Relaxed crystal structures

GaAsO4 (P21/c), relaxed in r2SCAN:
{"group": "P2_1/c", "cell": {"a": 5.795, "b": 4.451, "c": 5.27, "beta": 123.07}, "sites": [["Ga", "2a", 0, 0, 0], ["As", "2b", 0.5, 0, 0], ["O", "4e", 0.1701, 0.3251, 0.3068], ["O", "4e", 0.6424, 0.2879, 0.3109]]}

BeGaBO4 (R3), relaxed in r2SCAN:
{"group": "R3", "cell": {"a": 12.503, "c": 8.292}, "sites": [["Be", "9b", 0.1933, 0.9764, 0.745], ["Ga", "9b", 0.1936, 0.9837, 0.4123], ["B", "9b", 0.1965, 0.9908, 0.0772], ["Be", "9b", 0.8038, 0.0077, 0.2423], ["Ga", "9b", 0.8076, 0.0202, 0.9068], ["B", "9b", 0.8042, 0.0185, 0.5737], ["O", "9b", 0.1311, 0.9324, 0.9221], ["O", "9b", 0.1111, 0.8912, 0.5928], ["O", "9b", 0.1256, 0.9171, 0.2161], ["O", "9b", 0.8674, 0.0651, 0.4188], ["O", "9b", 0.8847, 0.0972, 0.0938], ["O", "9b", 0.8808, 0.0952, 0.7127], ["O", "9b", 0.3261, -0.0182, 0.7415], ["O", "9b", 0.6634, -0.017, 0.2409]]}

BeGaBO4 (I212121), relaxed in r2SCAN:
{"group": "I2_12_12_1", "cell": {"a": 6.067, "b": 5.979, "c": 6.343}, "sites": [["Ga", "4a", 0.1022, 0, 0.25], ["B", "4b", 0.25, 0.6087, 0], ["Be", "4c", 0, 0.25, 0.841], ["O", "8d", 0.2725, 0.2491, 0.307], ["O", "8d", 0.4501, 0.4642, 0.9974]]}

BeGaBO4 (R-3), relaxed in r2SCAN:
{"group": "R-3", "cell": {"a": 12.354, "c": 8.421}, "sites": [["Be", "18f", 0.1922, 0.9773, 0.7673], ["Ga", "18f", 0.1947, 0.9777, 0.4059], ["B", "18f", 0.1869, 0.9823, 0.0712], ["O", "18f", 0.1125, 0.9123, 0.928], ["O", "18f", 0.1238, 0.9298, 0.6027], ["O", "18f", 0.1241, 0.9028, 0.2137], ["O", "18f", 0.3242, 0.975, 0.7414]]}
